Relaxed structures from a DFT study of F on O's site in amorphous InGaZnO4 of low density (4.75 g/cm³)

They can include metastable forms and reference structures, such as a clean host or a free molecule. Learned potentials proposed many of the starting structures, and made any amorphous part.

A periodic cell (FGa24In24O95Zn24, charge +1), relaxed in r2SCAN:
168
Lattice="13.9184 0 0 0 13.9184 0 0 0 13.9184" pbc="T T T"
O 4.177 0.516 0.011
O 6.361 2.172 0.067
O 1.501 6.218 0.285
In 0.14 4.438 0.416
Ga 10.353 10.739 0.416
O 12.238 11.502 0.437
O 9.786 12.543 0.503
O 0.63 0.256 0.645
O 5.865 11.798 0.579
O 13.244 8.677 0.695
In 0.374 10.478 0.794
In 6.055 0.117 0.96
O 11.495 0.731 0.956
O 8.993 2.703 1.014
O 6.647 5.189 1.143
O 10.312 6.971 1.334
O 12.909 2.945 1.428
In 7.055 10.351 1.353
Zn 7.238 3.361 1.497
Ga 13.233 1.141 1.565
O 4.634 7.825 1.675
In 10.849 2.84 1.837
In 0.55 7.341 1.826
O 13.349 5.631 1.928
O 2.435 12.343 1.919
Zn 9.803 13.862 1.925
O 7.459 8.417 1.962
O 1.892 9.075 2.143
O 10.373 10.07 2.176
O 7.796 0.271 2.276
Zn 11.603 5.914 2.387
Zn 12.03 11.458 2.407
In 6.319 6.716 2.503
In 9.407 8.151 2.723
O 13.865 11.083 2.748
Ga 3.584 8.779 2.819
O 5.301 13.286 2.934
O 7.842 11.43 3.004
Ga 3.871 12.172 3.029
O 10.684 4.383 3.231
O 10.72 12.546 3.219
O 13.441 0.547 3.274
O 4.568 10.414 3.291
O 10.348 1.369 3.412
O 7.059 3.071 3.39
In 0.851 12.877 3.506
Ga 7.024 12.981 3.526
Ga 9.543 11.089 3.73
O 13.841 7.919 3.786
Zn 0.763 9.609 3.771
O 8.079 6.008 3.892
In 8.402 1.673 4.007
O 5.318 5.693 4.034
O 10.835 7.001 4.019
Ga 9.763 5.503 4.292
O 9.129 9.321 4.371
O 3.606 8.129 4.542
O 2.742 12.65 4.493
In 11.774 13.874 4.522
Zn 12.218 8.114 4.704
In 6.825 4.478 4.857
O 7.519 0.036 4.978
Ga 5.278 9.955 4.998
O 13.37 12.573 5.091
O 6.351 8.439 5.223
O 1.335 10.228 5.502
O 9.886 11.537 5.492
O 6.815 10.925 5.602
Ga 7.912 9.336 5.724
In 5.088 6.814 5.754
O 12.111 9.549 5.899
Ga 2.639 11.549 5.926
O 7.684 2.609 6.014
F 9.657 4.844 6.068
O 10.775 0.44 6.244
O 4.021 10.37 6.238
Zn 13.422 11.016 6.176
In 2.59 8.663 6.325
Ga 10.592 10.231 6.606
O 6.479 5.459 6.691
In 6.838 0.731 6.832
Zn 9.704 12.88 6.877
O 5.328 13.065 6.972
O 9.08 9.249 7.133
Ga 6.685 11.821 7.222
O 3.857 7.325 7.274
In 8.771 3.511 7.51
O 2.292 12.129 7.611
O 7.986 13.076 7.641
Zn 11.277 1.071 7.922
O 13.632 11.148 8.056
O 10.596 11.421 8.102
Zn 3.831 13.112 8.068
O 1.968 9.067 8.262
O 10.148 2.452 8.481
O 6.941 10.54 8.513
O 6.13 1.35 8.648
Zn 6.397 5.497 8.62
Ga 1.386 10.767 8.629
Zn 8.902 10.37 8.774
Zn 3.622 8.264 9.03
Zn 12.316 12.144 9.024
O 12.306 0.209 9.213
O 7.705 3.899 9.21
O 5.065 4.235 9.352
Ga 6.212 2.867 9.663
O 3.659 13.902 9.767
O 4.294 9.87 9.97
Zn 5.686 0.066 10.075
O 7.203 6.58 10.078
Ga 5.967 10.541 10.07
O 4.462 6.984 10.205
O 0.623 2.09 10.252
Zn 2.418 1.335 10.365
Zn 9.904 2.864 10.353
O 1.748 11.069 10.405
Ga 12.816 1.401 10.509
O 9.54 9.919 10.496
O 9.972 4.908 10.562
O 6.135 12.249 10.74
O 12.555 11.249 10.769
O 11.836 2.903 10.862
In 3.957 5.028 10.874
O 1.99 5.631 10.934
Zn 2.751 12.618 10.937
Ga 8.403 5.636 11.091
Ga 5.942 7.573 11.06
O 5.933 1.799 11.229
O 3.146 2.926 11.201
O 6.693 9.257 11.262
Ga 10.897 10.856 11.277
In 1.12 3.787 11.358
Zn 3.208 10.025 11.612
Zn 0.25 10.628 11.579
In 11.724 4.86 11.678
O 10.254 12.485 11.841
O 8.961 2.034 11.855
O 13.883 8.66 11.873
O 2.023 0.205 12.063
In 8.621 9.006 12.099
O 12.959 0.527 12.157
O 7.584 4.511 12.328
O 13.656 5.085 12.305
In 1.294 7.07 12.288
O 3.752 11.776 12.413
Ga 7.339 1.546 12.466
O 11.575 6.922 12.498
O 8.766 6.99 12.463
O 2.889 8.431 12.602
Zn 5.628 12.171 12.614
In 4.396 2.319 12.841
O 4.662 4.417 12.795
O 5.739 7.016 12.829
O 10.917 9.65 12.837
Ga 0.639 1.076 12.918
Zn 8.616 12.528 12.872
Ga 12.412 8.453 12.959
O 7.128 13.68 12.962
Zn 9.125 3.474 13.176
O 1.161 11.407 13.159
O 1.074 2.842 13.264
Ga 6.213 5.279 13.303
In 11.619 13.28 13.28
O 10.632 4.616 13.521
Ga 10.151 6.415 13.561
O 8.484 10.392 13.662
Zn 4.162 7.729 13.762
In 2.577 12.94 13.833

A periodic cell (FGa24In24O95Zn24, charge +1), relaxed in HSE06:
168
Lattice="13.9184 0 0 0 13.9184 0 0 0 13.9184" pbc="T T T"
O 6.373 2.168 0.05
O 1.466 6.221 0.279
In 0.103 4.447 0.411
Ga 10.371 10.742 0.416
O 12.239 11.52 0.458
O 9.79 12.538 0.519
O 5.918 11.785 0.561
O 0.619 0.282 0.666
O 13.261 8.69 0.684
In 0.361 10.493 0.794
In 6.056 0.11 0.93
O 11.497 0.725 0.994
O 9.007 2.761 1.049
O 6.624 5.198 1.139
O 10.308 6.959 1.342
In 7.099 10.351 1.347
O 12.879 2.956 1.453
Zn 7.223 3.371 1.504
Ga 13.23 1.162 1.592
O 4.648 7.844 1.683
In 0.539 7.342 1.82
In 10.838 2.83 1.907
O 13.336 5.642 1.916
O 2.431 12.367 1.912
Zn 9.805 13.848 1.95
O 7.47 8.417 1.968
O 1.892 9.056 2.146
O 10.371 10.078 2.179
O 7.78 0.272 2.256
Zn 11.595 5.904 2.415
Zn 12.027 11.452 2.427
In 6.32 6.72 2.493
In 9.422 8.161 2.712
O 13.876 11.09 2.742
Ga 3.578 8.769 2.829
O 5.287 13.273 2.893
O 7.838 11.439 3.003
Ga 3.854 12.171 3.027
O 13.443 0.556 3.297
O 10.698 4.38 3.284
O 4.536 10.415 3.315
O 10.722 12.54 3.251
O 10.308 1.364 3.444
O 7.011 3.058 3.396
In 0.844 12.882 3.508
Ga 7.002 12.987 3.497
Ga 9.529 11.085 3.742
O 13.826 7.911 3.773
Zn 0.761 9.596 3.757
O 8.069 5.962 3.903
In 8.355 1.669 3.993
O 5.313 5.711 4.014
O 10.813 7.007 4.032
Ga 9.757 5.506 4.32
O 9.098 9.315 4.355
O 3.571 8.103 4.54
O 2.725 12.642 4.489
In 11.786 13.869 4.533
Zn 12.228 8.079 4.735
In 6.792 4.477 4.844
O 7.454 0.052 4.949
Ga 5.275 9.961 5.007
O 13.367 12.555 5.073
O 6.329 8.439 5.24
O 1.329 10.209 5.494
O 9.864 11.507 5.503
O 6.81 10.91 5.618
In 5.062 6.81 5.737
Ga 7.902 9.322 5.725
O 12.101 9.532 5.912
Ga 2.624 11.531 5.912
O 7.69 2.595 6.005
F 9.671 4.862 6.103
O 4.001 10.356 6.226
Zn 13.42 10.999 6.175
O 10.835 0.402 6.269
In 2.583 8.655 6.322
Ga 10.583 10.209 6.611
O 6.428 5.444 6.664
In 6.816 0.73 6.814
Zn 9.727 12.864 6.886
O 5.329 13.058 6.986
O 9.076 9.219 7.128
Ga 6.7 11.833 7.22
O 3.834 7.309 7.254
In 8.791 3.478 7.485
O 2.289 12.122 7.591
O 7.99 13.103 7.601
Zn 11.333 1.108 7.918
O 13.645 11.157 8.05
Zn 3.802 13.141 8.043
O 10.597 11.4 8.099
O 1.968 9.065 8.25
O 10.177 2.469 8.467
O 6.963 10.565 8.518
O 6.095 1.338 8.62
Zn 6.403 5.468 8.602
Ga 1.392 10.763 8.62
Zn 8.919 10.338 8.779
Zn 3.624 8.239 9.017
Zn 12.332 12.148 9.025
O 7.69 3.863 9.147
O 12.332 0.223 9.222
O 5.056 4.221 9.35
Ga 6.201 2.85 9.627
O 3.632 13.903 9.758
O 4.315 9.835 9.969
Zn 5.66 0.063 10.066
O 7.209 6.56 10.069
Ga 5.973 10.533 10.057
O 4.466 6.963 10.206
O 0.619 2.111 10.274
Zn 9.91 2.881 10.343
Zn 2.409 1.345 10.381
O 1.762 11.063 10.395
Ga 12.816 1.412 10.527
O 9.976 4.93 10.54
O 9.552 9.938 10.517
O 6.106 12.24 10.73
O 12.563 11.235 10.757
O 11.834 2.913 10.855
In 3.957 5.014 10.865
Zn 2.738 12.624 10.948
O 1.999 5.621 10.966
Ga 5.951 7.56 11.041
Ga 8.426 5.665 11.103
O 5.941 1.799 11.209
O 3.142 2.924 11.234
O 6.71 9.243 11.236
Ga 10.915 10.864 11.296
In 1.12 3.791 11.385
Zn 3.223 10.025 11.6
Zn 0.264 10.627 11.57
In 11.72 4.871 11.656
O 8.958 2.055 11.855
O 13.914 8.651 11.876
O 10.291 12.493 11.873
O 1.999 0.204 12.079
In 8.62 9.019 12.089
O 12.946 0.55 12.184
O 7.616 4.544 12.341
O 13.638 5.064 12.3
In 1.328 7.081 12.297
Ga 7.341 1.548 12.445
O 3.74 11.78 12.424
O 11.594 6.937 12.492
O 8.801 7.022 12.452
O 2.915 8.431 12.604
Zn 5.621 12.16 12.607
In 4.423 2.328 12.837
O 4.692 4.416 12.769
O 5.761 7.024 12.816
O 10.955 9.667 12.843
Ga 0.63 1.089 12.938
Ga 12.438 8.458 12.947
Zn 8.641 12.554 12.882
O 7.137 13.685 12.941
Zn 9.143 3.48 13.192
O 1.148 11.418 13.171
O 1.048 2.855 13.284
Ga 6.226 5.289 13.293
In 11.631 13.295 13.315
O 10.638 4.643 13.481
Ga 10.177 6.434 13.557
O 8.513 10.373 13.664
Zn 4.204 7.75 13.762
In 2.572 12.948 13.832
O 4.188 0.522 13.907

A periodic cell (FGa24In24O95Zn24, charge -1), relaxed in r2SCAN:
168
Lattice="13.9184 0 0 0 13.9184 0 0 0 13.9184" pbc="T T T"
O 4.145 0.521 0.085
O 6.321 2.165 0.169
O 1.464 6.212 0.202
In 0.118 4.416 0.386
Ga 10.339 10.768 0.373
O 12.222 11.522 0.411
O 9.768 12.589 0.505
O 0.607 0.228 0.648
O 5.772 11.879 0.643
O 13.244 8.639 0.677
In 0.328 10.456 0.767
O 11.494 0.724 0.999
O 8.992 2.65 0.998
In 6.049 0.142 1.073
O 10.42 7.148 1.099
O 6.488 5.126 1.171
In 7.071 10.5 1.34
O 12.919 2.924 1.409
Ga 13.235 1.128 1.591
Zn 7.282 3.392 1.558
O 4.591 7.778 1.722
In 10.85 2.837 1.818
In 0.595 7.329 1.801
O 7.379 8.547 1.757
O 13.396 5.612 1.927
O 2.469 12.376 1.965
Zn 9.761 13.891 1.963
O 1.912 9.091 2.111
O 10.357 10.119 2.129
Zn 11.623 6.042 2.179
O 7.79 0.352 2.413
Zn 12.016 11.514 2.38
In 6.348 6.743 2.457
In 9.326 8.176 2.547
O 13.852 11.088 2.72
Ga 3.579 8.771 2.864
O 10.707 4.485 3.048
O 7.856 11.543 3.025
Ga 3.903 12.195 3.081
O 5.347 13.3 3.07
O 10.72 12.584 3.226
O 13.483 0.555 3.301
O 8.262 6.453 3.295
O 4.544 10.413 3.354
O 10.425 1.413 3.454
O 7.367 3.291 3.482
In 0.868 12.86 3.516
Zn 0.789 9.621 3.736
Ga 9.55 11.079 3.693
Ga 7.079 13.069 3.732
O 10.904 7.077 3.825
O 0.005 7.907 3.768
Ga 9.714 5.645 3.974
In 8.492 1.718 4.145
O 5.588 5.69 4.115
O 9.064 9.323 4.267
O 3.497 7.993 4.523
O 2.747 12.664 4.532
In 11.796 13.896 4.544
Zn 12.259 8.088 4.62
Ga 5.337 10.06 5.049
In 6.981 4.426 5.142
O 13.37 12.547 5.083
O 7.689 0.076 5.183
O 6.324 8.5 5.258
O 10.018 11.433 5.449
O 1.343 10.237 5.476
F 9.039 5.264 5.638
O 6.876 10.999 5.618
In 5.08 6.825 5.745
Ga 7.933 9.354 5.684
O 12.178 9.448 5.909
Ga 2.647 11.55 5.952
O 8.107 2.722 6.078
O 3.999 10.334 6.231
Zn 13.431 10.978 6.155
O 10.817 0.405 6.308
In 2.567 8.64 6.301
Ga 10.648 10.117 6.598
O 6.341 5.475 6.779
Zn 9.78 12.757 6.791
In 10.153 3.346 6.923
O 9.091 9.212 7.098
O 5.347 13.043 7.074
In 7.671 1.031 7.302
O 3.84 7.33 7.272
Ga 6.725 11.927 7.256
O 2.277 12.124 7.632
O 8.164 12.974 7.763
O 13.645 11.082 8.038
O 10.653 11.314 8.08
Zn 3.859 13.063 8.099
Zn 11.009 0.818 8.181
O 1.964 9.051 8.25
O 9.421 1.809 8.439
O 6.964 10.558 8.504
Zn 6.504 5.337 8.637
Ga 1.4 10.748 8.63
Zn 8.911 10.372 8.748
O 6.25 1.351 8.757
Zn 3.648 8.277 9.002
Zn 12.331 12.041 9.021
O 12.316 0.087 9.255
O 5.043 4.17 9.354
O 7.712 3.905 9.643
Ga 6.224 2.849 9.818
O 3.633 13.894 9.783
O 4.298 9.913 9.922
Zn 5.679 0.042 10.06
Zn 9.515 2.863 10.132
O 7.117 6.556 10.069
Ga 5.992 10.549 10.058
O 0.566 2.063 10.285
O 4.342 7.038 10.312
Zn 2.378 1.312 10.356
O 1.746 11.058 10.412
Ga 12.745 1.383 10.489
O 11.59 2.788 10.537
O 9.937 4.896 10.496
O 9.502 9.936 10.502
In 3.933 5.018 10.833
O 12.551 11.184 10.774
O 6.146 12.245 10.776
Ga 8.261 5.418 10.966
O 1.948 5.621 10.96
Zn 2.733 12.619 10.952
Ga 5.911 7.548 11.071
O 3.115 2.905 11.174
O 5.836 1.745 11.344
O 6.65 9.243 11.266
Ga 10.885 10.826 11.29
In 1.138 3.749 11.389
In 11.641 4.682 11.567
Zn 3.267 10.049 11.585
Zn 0.258 10.62 11.593
O 10.273 12.477 11.844
O 8.877 2 11.859
O 13.903 8.662 11.89
O 1.998 0.196 12.08
In 8.584 8.971 12.094
O 12.904 0.636 12.204
O 13.528 4.831 12.276
In 1.388 7.15 12.257
O 7.569 4.495 12.436
O 11.621 6.865 12.36
O 8.733 6.954 12.361
O 3.749 11.798 12.426
Ga 7.28 1.544 12.552
Zn 5.611 12.25 12.649
O 2.926 8.519 12.664
O 4.614 4.397 12.764
O 5.721 6.997 12.847
O 10.919 9.623 12.836
Zn 8.611 12.541 12.84
Ga 0.631 1.088 12.936
In 4.327 2.307 12.883
Ga 12.398 8.382 12.941
O 7.114 13.672 13.047
Zn 9.123 3.432 13.162
O 1.151 11.422 13.174
O 1.184 2.819 13.326
Ga 6.156 5.249 13.325
In 11.589 13.32 13.292
Ga 10.153 6.404 13.395
O 10.62 4.593 13.471
O 8.473 10.476 13.582
Zn 4.21 7.772 13.793
In 2.57 12.939 13.864

A periodic cell (FGa24In24O95Zn24, charge -1), relaxed in HSE06:
168
Lattice="13.9184 0 0 0 13.9184 0 0 0 13.9184" pbc="T T T"
O 4.16 0.527 0.055
O 6.343 2.152 0.161
O 1.447 6.214 0.179
In 0.073 4.423 0.369
Ga 10.348 10.777 0.383
O 12.219 11.556 0.442
O 9.769 12.589 0.521
O 5.799 11.892 0.613
O 0.578 0.246 0.674
O 13.273 8.659 0.665
In 0.28 10.498 0.737
In 6.055 0.144 1.04
O 11.48 0.735 1.023
O 8.999 2.736 1.063
O 10.42 7.151 1.105
O 6.446 5.128 1.166
In 7.085 10.526 1.331
O 12.884 2.949 1.445
Ga 13.216 1.161 1.603
Zn 7.236 3.394 1.574
O 4.604 7.792 1.727
O 7.37 8.576 1.743
In 0.604 7.328 1.768
In 10.838 2.856 1.893
O 13.377 5.637 1.884
O 2.471 12.403 1.937
Zn 9.765 13.886 1.985
O 1.933 9.062 2.113
O 10.346 10.135 2.143
Zn 11.61 6.047 2.209
O 7.786 0.361 2.394
In 6.35 6.748 2.433
Zn 12.001 11.498 2.414
In 9.311 8.189 2.524
O 13.86 11.095 2.698
Ga 3.589 8.768 2.873
O 7.827 11.568 3.038
O 5.326 13.313 3.042
O 10.712 4.498 3.127
Ga 3.894 12.202 3.058
O 8.272 6.451 3.22
O 13.479 0.578 3.311
O 10.713 12.578 3.271
O 4.523 10.429 3.382
O 10.4 1.414 3.487
O 7.255 3.25 3.505
In 0.857 12.882 3.46
O 0.013 7.865 3.736
Zn 0.772 9.591 3.68
Ga 9.512 11.08 3.701
Ga 7.055 13.112 3.71
O 10.878 7.11 3.834
Ga 9.697 5.688 3.988
In 8.46 1.734 4.13
O 5.622 5.731 4.12
O 8.979 9.331 4.235
O 3.523 8.015 4.542
O 2.714 12.66 4.499
In 11.814 13.9 4.54
Zn 12.292 8.041 4.622
O 13.385 12.53 5.042
In 6.953 4.413 5.147
Ga 5.3 10.075 5.085
O 7.57 0.151 5.172
O 6.295 8.535 5.327
O 1.297 10.156 5.444
O 9.94 11.383 5.472
F 8.976 5.354 5.636
Ga 7.915 9.374 5.698
O 6.823 11.028 5.688
In 5.093 6.828 5.754
O 12.16 9.438 5.867
Ga 2.527 11.502 5.867
O 8.202 2.774 6.045
Zn 13.404 10.967 6.134
O 3.94 10.389 6.229
O 10.889 0.342 6.321
In 2.568 8.626 6.303
Ga 10.637 10.068 6.579
O 6.299 5.434 6.779
Zn 9.856 12.708 6.839
In 10.211 3.506 6.938
O 9.107 9.129 7.069
In 7.81 1.124 7.307
O 3.84 7.329 7.258
Ga 6.824 11.901 7.347
O 2.087 12.081 7.526
O 8.21 13.049 7.717
O 5.408 12.893 7.79
O 13.572 11.006 8.027
Zn 11.107 0.893 8.138
O 10.655 11.247 8.074
Zn 3.623 12.893 8.107
O 1.952 9.018 8.239
O 9.526 1.897 8.405
O 7.082 10.502 8.542
Zn 6.498 5.317 8.646
Ga 1.322 10.684 8.615
O 6.35 1.415 8.703
Zn 8.992 10.204 8.778
Zn 3.661 8.254 8.999
Zn 12.324 12.035 9.033
O 12.333 0.092 9.263
O 5.039 4.152 9.361
O 7.715 3.912 9.662
Zn 5.699 13.772 9.65
O 3.561 13.891 9.731
Ga 6.23 2.84 9.832
O 4.342 9.884 9.9
Ga 6.033 10.532 10.05
O 7.131 6.555 10.062
Zn 9.533 2.874 10.151
O 0.56 2.075 10.299
O 4.358 7.008 10.308
Zn 2.38 1.329 10.354
O 1.756 11.055 10.364
Ga 12.749 1.385 10.509
O 11.604 2.795 10.54
O 9.954 4.923 10.467
O 9.566 9.877 10.548
O 6.173 12.225 10.746
In 3.927 4.997 10.826
O 12.566 11.169 10.774
Ga 8.275 5.415 10.956
O 1.952 5.61 10.97
Zn 2.716 12.636 10.952
Ga 5.921 7.532 11.064
O 3.095 2.909 11.208
O 5.847 1.797 11.346
O 6.665 9.223 11.267
Ga 10.918 10.808 11.332
In 1.129 3.748 11.406
In 11.636 4.694 11.551
Zn 3.308 10.055 11.558
Zn 0.289 10.609 11.574
O 8.893 2.017 11.882
O 0.015 8.651 11.887
O 10.304 12.458 11.876
O 1.973 0.192 12.099
In 8.574 8.967 12.11
O 12.889 0.636 12.223
In 1.427 7.156 12.247
O 13.512 4.822 12.264
O 7.597 4.528 12.449
O 11.637 6.879 12.359
O 8.756 6.972 12.365
O 3.751 11.808 12.406
Ga 7.277 1.538 12.51
O 2.961 8.517 12.635
Zn 5.613 12.305 12.596
O 4.63 4.398 12.745
O 5.736 6.999 12.842
Zn 8.624 12.539 12.843
In 4.374 2.31 12.857
Ga 12.427 8.38 12.935
O 10.971 9.639 12.875
Ga 0.617 1.085 12.955
O 7.133 13.678 13.033
Zn 9.123 3.442 13.199
O 1.157 11.428 13.168
O 1.121 2.824 13.337
Ga 6.162 5.252 13.313
In 11.581 13.339 13.321
O 10.626 4.614 13.44
Ga 10.172 6.42 13.392
O 8.497 10.47 13.586
Zn 4.239 7.787 13.79
In 2.591 12.944 13.841
